Relaxed surfaces of ThBi2Sc2Sb2La (R-3m)

Miller indices refer to the conventional cell with roughly a = 4.4 Å, c = 43.0 Å. A slab's termination, or an adsorbate's site, needn't be the most stable one. Unless it was free, the lattice is the bulk crystal's, which may come from another functional.

A (01-18) slab (8 Bi, 4 La, 8 Sb, 8 Sc and 4 Th atoms), relaxed in r2SCAN:
32
Lattice="4.4275 0 0 0 17.6091 0 0 0 25.2354" pbc="T T F"
Bi 0 4.129 7.663
Sb 0 12.86 7.739
Sb 0 0.032 7.886
Bi 0 8.779 7.866
La 2.214 15.261 7.973
Th 2.214 6.47 8.14
Sc 2.214 1.991 8.158
Sc 2.214 10.916 8.161
Sc 0 17.39 10.905
Bi 2.214 1.874 11.05
Th 0 4.228 10.987
Sb 2.214 10.679 11.008
La 0 13.05 11.022
Sc 0 8.714 11.076
Sb 2.214 15.413 11.144
Bi 2.214 6.6 11.267
Bi 0 17.283 13.968
Sb 0 8.47 14.091
Th 2.214 2.047 14.249
Bi 0 4.4 14.186
La 2.214 10.834 14.214
Sb 0 13.204 14.227
Sc 2.214 15.169 14.16
Sc 2.214 6.494 14.33
Sc 0 4.283 17.077
Sc 0 12.968 17.074
Th 0 17.413 17.095
Sb 2.214 6.242 17.35
La 0 8.623 17.262
Bi 2.214 15.104 17.37
Sb 2.214 11.023 17.497
Bi 2.214 2.145 17.573

A (0 1 -1 11) slab (8 Bi, 4 La, 8 Sb, 8 Sc and 4 Th atoms), relaxed in r2SCAN with the first 12 atoms held:
32
Lattice="4.4275 0 0 2.2138 20.0797 0 0 0 26.3129" pbc="T T F"
La 4.428 4.615 11.179
Sb 2.214 6.931 11.66
Sc 4.428 8.9 11.801
Bi 2.214 11.008 12.079
Th 4.428 13.312 12.548
Bi 2.214 15.617 13.018
Sc 4.428 17.725 13.295
Sb 2.214 19.694 13.436
La 2.214 1.93 13.917
Sb 4.428 4.246 14.398
Sc 2.214 6.215 14.539
Bi 4.428 8.323 14.816
Sb 4.428 5.21 7.754
Sc 2.214 3.591 8.197
La 2.214 7.49 8.568
Sb 4.428 9.751 8.796
Bi 4.428 13.745 9.18
Sc 2.214 11.636 9.274
Th 2.214 15.942 9.933
Bi 4.428 18.268 10.056
Sb 2.214 2.171 10.625
Sc 4.428 0.154 10.681
Th 2.214 10.706 15.451
Sc 2.214 15.108 15.83
Bi 4.428 13.017 15.859
Sb 4.428 17.002 16.27
La 2.214 19.326 16.6
Sc 4.428 3.478 17.139
Sb 2.214 1.506 17.185
Bi 2.214 5.462 17.73
Th 4.428 7.787 17.908
Bi 2.214 9.962 18.484
